Relaxed structures: P21/c Pb2O3(100) on F-43m BeTe(110)

1 cell of Pb2O3(100) on 2 of BeTe(110), with [010] along [001]; the film is strained by +2.0% and −0.2% in the plane and −0.7% along its normal. The learned potential PET-MAD placed the film on the substrate, for up to three pairs of terminations. DFT then relaxed up to 6 Å on each side of the interface, with the rest of the substrate held and the rest of the film rigid, and the same atoms of each slab alone.

The interface (20 Be, 48 O, 32 Pb and 20 Te atoms), relaxed in r2SCAN+rVV10:
120
Lattice="0 5.6448 0 -7.983 0 0 0 0 60.48" pbc="T T F"
Te -7.978 1.301 7.013
Te -3.986 1.301 7.013
Be -5.982 2.413 7.654
Be -1.99 2.413 7.654
Be -7.981 0.013 9.095
Be -3.989 0.013 9.095
Te -5.985 4.237 9.177
Te -1.993 4.237 9.177
Te -7.981 1.399 11.142
Te -3.989 1.399 11.142
Be -5.985 2.812 11.168
Be -1.994 2.812 11.168
Be -3.991 0 13.138
Be 0 0 13.138
Te -5.987 4.234 13.138
Te -1.996 4.234 13.138
Te -3.991 1.411 15.134
Te 0 1.411 15.134
Be -5.987 2.822 15.134
Be -1.996 2.822 15.134
Be -3.991 0 17.13
Be 0 0 17.13
Te -5.987 4.234 17.13
Te -1.996 4.234 17.13
Te -3.991 1.411 19.125
Te 0 1.411 19.125
Be -5.987 2.822 19.125
Be -1.996 2.822 19.125
Te -5.982 4.233 21.082
Te -1.991 4.236 21.109
Be -7.968 0.013 21.153
Be -3.995 0.011 21.154
Be -1.973 2.709 23.033
Te -7.955 1.376 23.135
Te -3.999 1.387 23.13
Be -5.985 2.778 23.067
Te -5.964 4.373 24.984
Te -1.97 3.908 25.153
Be -7.97 4.58 26.245
Be -4.07 3.837 26.279
Pb -2.574 1.36 27.355
Pb -6.668 1.647 27.516
O -7.98 5.285 27.548
O -4.054 3.195 27.612
O -1.058 2.347 28.714
O -5.146 0.498 28.761
O -6.328 3.169 29.528
Pb -4.3 4.254 29.5
Pb -0.313 4.288 29.475
O -2.321 5.334 29.529
O -7.64 0.441 30.561
O -3.644 2.438 30.577
Pb -1.635 1.467 30.747
Pb -5.616 1.394 30.763
O -0.864 3.386 31.42
O -4.837 5.123 31.458
O -1.965 0.744 32.724
O -5.994 2.107 32.722
Pb -2.612 4.201 32.874
Pb -6.612 4.306 32.866
Pb -0.336 1.364 34.377
Pb -4.332 1.472 34.367
O -0.95 3.566 34.517
O -4.977 4.928 34.516
O -2.15 0.503 35.735
O -6.096 2.345 35.739
Pb -5.272 4.225 36.488
Pb -1.285 4.27 36.484
O -3.279 3.23 36.635
O -7.268 5.269 36.623
O -4.641 0.405 37.53
O -0.646 2.44 37.521
Pb -6.635 1.447 37.665
Pb -2.639 1.398 37.671
O -5.809 3.327 38.417
O -1.775 5.165 38.42
O -6.928 0.744 39.637
O -2.974 2.107 39.634
Pb -7.576 4.201 39.787
Pb -3.592 4.306 39.779
Pb -5.299 1.364 41.29
Pb -1.312 1.472 41.279
O -5.913 3.566 41.43
O -1.957 4.928 41.429
O -7.113 0.503 42.648
O -3.076 2.345 42.652
Pb -2.252 4.225 43.401
Pb -6.249 4.27 43.396
O -0.259 3.23 43.547
O -4.248 5.269 43.536
O -1.621 0.405 44.443
O -5.609 2.44 44.434
Pb -7.602 1.398 44.583
Pb -3.615 1.447 44.578
O -2.789 3.327 45.329
O -6.739 5.165 45.333
O -3.908 0.744 46.55
O -7.937 2.107 46.547
Pb -4.556 4.201 46.7
Pb -0.572 4.306 46.692
Pb -2.279 1.364 48.202
Pb -6.275 1.472 48.192
O -2.894 3.566 48.343
O -6.92 4.928 48.341
O -4.057 0.561 49.65
O -0.05 2.264 49.657
Pb -7.276 4.21 50.291
Pb -3.283 4.267 50.292
O -5.256 3.214 50.368
O -1.268 5.265 50.393
O -6.533 0.281 51.448
O -2.544 2.544 51.435
Pb -4.547 1.433 51.585
Pb -0.553 1.401 51.594
O -7.791 3.401 52.294
O -3.803 5.076 52.296
O -1.013 0.548 53.382
O -5.002 2.297 53.368
Pb -1.905 4.213 53.476
Pb -5.894 4.277 53.478

The strained slab of P21/c Pb2O3(100) alone (48 O and 32 Pb atoms), relaxed in r2SCAN+rVV10:
80
Lattice="0 5.6448 0 -7.983 0 0 0 0 40.32" pbc="T T F"
Pb -2.962 1.352 7.254
Pb -6.955 1.479 7.255
O -3.835 3.344 7.347
O -7.832 5.134 7.334
O -5.057 0.576 8.414
O -1.065 2.261 8.411
Pb -4.307 4.219 9.114
Pb -0.317 4.263 9.105
O -6.311 3.104 9.25
O -2.32 5.386 9.241
O -7.589 0.408 10.294
O -3.598 2.43 10.316
Pb -5.566 1.381 10.41
Pb -1.573 1.457 10.409
O -0.827 3.412 11.039
O -4.804 5.076 11.046
O -5.961 2.094 12.348
O -1.931 0.73 12.351
Pb -2.579 4.187 12.501
Pb -6.578 4.292 12.493
Pb -0.302 1.351 14.004
Pb -4.299 1.458 13.993
O -0.917 3.553 14.144
O -4.944 4.914 14.143
O -2.117 0.49 15.362
O -6.063 2.331 15.365
Pb -5.239 4.212 16.114
Pb -1.252 4.257 16.11
O -7.235 5.255 16.249
O -3.246 3.216 16.261
O -0.613 2.426 17.148
O -4.608 0.391 17.157
Pb -6.601 1.434 17.292
Pb -2.606 1.385 17.297
O -5.776 3.314 18.043
O -1.742 5.151 18.047
O -6.895 0.73 19.264
O -2.941 2.094 19.261
Pb -7.542 4.187 19.413
Pb -3.558 4.292 19.405
Pb -5.266 1.351 20.916
Pb -1.279 1.458 20.906
O -5.88 3.553 21.057
O -1.924 4.914 21.055
O -7.08 0.49 22.275
O -3.043 2.331 22.278
Pb -2.219 4.212 23.027
Pb -6.216 4.257 23.023
O -0.226 3.216 23.174
O -4.215 5.255 23.162
O -1.588 0.391 24.069
O -5.576 2.426 24.06
Pb -7.569 1.385 24.21
Pb -3.582 1.434 24.204
O -2.756 3.314 24.956
O -6.705 5.151 24.96
O -3.875 0.73 26.176
O -7.904 2.094 26.173
Pb -4.523 4.187 26.326
Pb -0.539 4.292 26.318
Pb -2.246 1.351 27.829
Pb -6.242 1.458 27.819
O -2.861 3.553 27.969
O -6.887 4.914 27.968
O -4.023 0.548 29.276
O -0.017 2.25 29.284
Pb -7.243 4.197 29.917
Pb -3.25 4.253 29.918
O -5.223 3.2 29.994
O -1.235 5.252 30.019
O -6.5 0.267 31.074
O -2.511 2.53 31.061
Pb -4.514 1.42 31.211
Pb -0.519 1.388 31.22
O -7.758 3.388 31.92
O -3.77 5.063 31.922
O -0.98 0.535 33.009
O -4.969 2.284 32.994
Pb -1.872 4.199 33.103
Pb -5.861 4.264 33.105
